Relaxed structures from a DFT study of these cases:
- P in place of one Al atom in the top plane of the Al/Sc-terminated Al3Sc(111) surface
- P in place of one Al atom 2.5 Å below the Al/Sc-terminated Al3Sc(111) surface
- P in place of one Al atom 4.9 Å below the Al/Sc-terminated Al3Sc(111) surface

They can include metastable forms, forms that only their symmetry keeps from distorting, and reference structures, such as a clean host or a free molecule. Many lattices were held, and may come from another functional. Learned potentials proposed many of the starting structures, and made any amorphous part.

A slab (53 Al, 1 P and 18 Sc atoms), relaxed in rev-vdW-DF2 with the first 24 atoms held:
72
Lattice="10.0212 0 0 -5.0106 8.6786 0 0 0 25.3" pbc="T T F"
Sc 3.34 0 5.5
Al 8.351 0 5.5
Al 0.835 1.446 5.5
Al 5.846 1.446 5.5
Sc -1.67 2.893 5.5
Al 3.34 2.893 5.5
Al 0.835 4.339 5.5
Al 5.846 4.339 5.5
Al -1.67 5.786 5.5
Sc 3.34 5.786 5.5
Al -4.176 7.232 5.5
Al 0.835 7.232 5.5
Al 1.67 0 7.862
Sc 6.681 0 7.862
Al -0.835 1.446 7.862
Al 4.176 1.446 7.862
Sc 1.67 2.893 7.862
Al 6.681 2.893 7.862
Al -0.835 4.339 7.862
Al 4.175 4.339 7.862
Sc -3.34 5.786 7.862
Al 1.67 5.786 7.862
Al -0.835 7.232 7.862
Al 4.175 7.232 7.862
Sc 0.003 0.002 10.232
Al 5.022 0.002 10.245
Al 7.517 1.449 10.232
Al 2.505 1.454 10.239
Al 0.009 2.895 10.24
Sc 5.011 2.897 10.231
Al -2.508 4.349 10.24
Al 2.507 4.345 10.235
Sc 0.003 5.79 10.244
Al 5.018 5.79 10.239
Al -2.501 7.237 10.235
Al 2.501 7.243 10.244
Sc 3.341 0 12.616
Al 8.344 0.001 12.602
Al 0.84 1.44 12.603
Al 5.851 1.441 12.601
Sc -1.666 2.9 12.614
Al 3.344 2.891 12.606
Al 0.841 4.341 12.608
Al 5.838 4.342 12.602
Al -1.672 5.792 12.609
Sc 3.34 5.786 12.615
Al 0.839 7.238 12.634
Al 5.842 7.235 12.608
Al -0.822 1.497 14.948
Sc 1.676 2.892 14.94
Al 6.717 2.929 14.948
Sc 6.677 5.79 14.941
Al 1.692 0.003 15.031
Sc 6.704 0.041 15.003
Al 4.165 1.431 15.008
Al -0.835 4.34 15.007
Al 4.167 4.361 15.032
Al 1.708 5.788 15.018
Al 4.167 7.216 15.006
Al -0.852 7.267 15.02
Sc 9.892 0.073 17.278
P 7.539 1.493 17.288
Sc 5.138 2.817 17.279
Sc 0.004 5.792 17.313
Al 2.5 1.439 17.515
Al -0.009 2.956 17.477
Al -2.444 4.358 17.476
Al 5.009 5.777 17.513
Al 2.486 7.134 17.484
Al -0.067 8.615 17.484
Al 2.566 4.323 17.551
Al -2.549 7.277 17.551

A slab (53 Al, 1 P and 18 Sc atoms), relaxed in rev-vdW-DF2 with the first 24 atoms held:
72
Lattice="10.0212 0 0 -5.0106 8.6786 0 0 0 25.3" pbc="T T F"
Sc 3.34 0 5.5
Al 8.351 0 5.5
Al 0.835 1.446 5.5
Al 5.846 1.446 5.5
Sc -1.67 2.893 5.5
Al 3.34 2.893 5.5
Al 0.835 4.339 5.5
Al 5.846 4.339 5.5
Al -1.67 5.786 5.5
Sc 3.34 5.786 5.5
Al -4.176 7.232 5.5
Al 0.835 7.232 5.5
Al 1.67 0 7.862
Sc 6.681 0 7.862
Al -0.835 1.446 7.862
Al 4.176 1.446 7.862
Sc 1.67 2.893 7.862
Al 6.681 2.893 7.862
Al -0.835 4.339 7.862
Al 4.175 4.339 7.862
Sc -3.34 5.786 7.862
Al 1.67 5.786 7.862
Al -0.835 7.232 7.862
Al 4.175 7.232 7.862
Sc 0.002 0.002 10.238
Al 5.023 0.008 10.24
Al 2.493 1.463 10.247
Al 0 2.894 10.245
Sc 5.011 2.895 10.238
Al -2.504 4.34 10.245
Al 2.511 4.341 10.229
Sc 0.005 5.794 10.228
Al 5.032 5.783 10.247
Al -2.506 7.238 10.228
Al 2.506 7.247 10.24
Al 7.525 1.462 10.254
Sc 3.331 0.01 12.603
Al 8.354 0.002 12.606
Al 0.82 1.439 12.625
Al 5.846 1.45 12.607
Al 3.329 2.893 12.623
Al 5.848 4.323 12.625
Al 0.859 4.357 12.553
Al -1.666 5.815 12.552
Sc 3.354 5.782 12.604
Al -4.169 7.222 12.624
Al 0.836 7.234 12.596
Sc -1.645 2.935 12.718
Sc 1.53 2.956 14.948
P -0.876 4.267 14.93
Sc -3.213 5.694 14.948
Sc 1.661 8.66 14.943
Al 4.11 1.443 15.021
Al 4.166 4.335 15.016
Al 1.772 5.818 14.963
Al 4.207 7.172 15.021
Al -0.856 7.336 14.963
Al -3.338 8.667 15.016
Al 9.145 1.397 15.065
Al 6.661 2.832 15.065
Sc -0.08 5.645 17.044
Sc 4.968 2.846 17.312
Sc 4.993 8.617 17.313
Al 2.475 1.387 17.503
Al 2.462 4.315 17.473
Al 4.976 5.728 17.503
Al 2.481 7.135 17.473
Al -2.502 7.182 17.472
Al -0.069 8.609 17.472
Al 7.482 1.385 17.568
Al -0.047 2.784 17.591
Al 7.448 4.243 17.592

A slab (53 Al, 1 P and 18 Sc atoms), relaxed in rev-vdW-DF2 with the first 24 atoms held:
72
Lattice="10.0212 0 0 -5.0106 8.6786 0 0 0 25.3" pbc="T T F"
Sc 3.34 0 5.5
Al 8.351 0 5.5
Al 0.835 1.446 5.5
Al 5.846 1.446 5.5
Sc -1.67 2.893 5.5
Al 3.34 2.893 5.5
Al 0.835 4.339 5.5
Al 5.846 4.339 5.5
Al -1.67 5.786 5.5
Sc 3.34 5.786 5.5
Al -4.176 7.232 5.5
Al 0.835 7.232 5.5
Al 1.67 0 7.862
Sc 6.681 0 7.862
Al -0.835 1.446 7.862
Al 4.176 1.446 7.862
Sc 1.67 2.893 7.862
Al 6.681 2.893 7.862
Al -0.835 4.339 7.862
Al 4.175 4.339 7.862
Sc -3.34 5.786 7.862
Al 1.67 5.786 7.862
Al -0.835 7.232 7.862
Al 4.175 7.232 7.862
Al 5.021 0.002 10.238
Sc 10.016 0.001 10.229
Al 7.506 1.446 10.239
Al 2.502 1.456 10.238
Al 2.51 4.33 10.239
Al -2.481 4.368 10.193
Sc 0.004 5.782 10.229
Al 5.024 5.821 10.192
Al -2.501 7.24 10.227
Al 0.006 2.889 10.251
Sc 5.041 2.945 10.341
Al 2.499 7.235 10.251
Al 0.787 1.443 12.604
Al 5.825 1.363 12.631
Al 3.279 2.834 12.631
Sc 8.228 2.934 12.612
Al 0.824 4.311 12.599
P 5.833 4.317 12.564
Sc 3.438 5.699 12.612
Al -1.623 5.808 12.563
Al 0.857 7.188 12.604
Al -4.179 7.284 12.563
Sc -1.68 8.661 12.611
Al 3.322 8.655 12.599
Sc 6.613 5.668 14.768
Sc 1.636 2.856 14.943
Sc 1.656 8.631 14.943
Al 4.137 1.379 15.035
Al 9.154 1.426 14.988
Al -0.89 4.29 15.004
Al 1.67 5.747 14.988
Al -0.88 7.208 15.006
Al 4.161 7.16 15.004
Al -3.339 8.627 15.006
Al 6.689 2.804 15.082
Al 4.095 4.302 15.082
Sc 4.984 2.846 17.314
Sc -0.021 5.746 17.28
Sc 4.987 8.64 17.28
Al 2.486 1.381 17.479
Al 7.5 1.415 17.538
Al -0.055 2.859 17.464
Al 2.486 4.31 17.539
Al 7.494 4.304 17.478
Al 4.991 5.749 17.478
Al -2.537 7.176 17.499
Al 2.504 7.168 17.464
Al -0.047 8.629 17.479
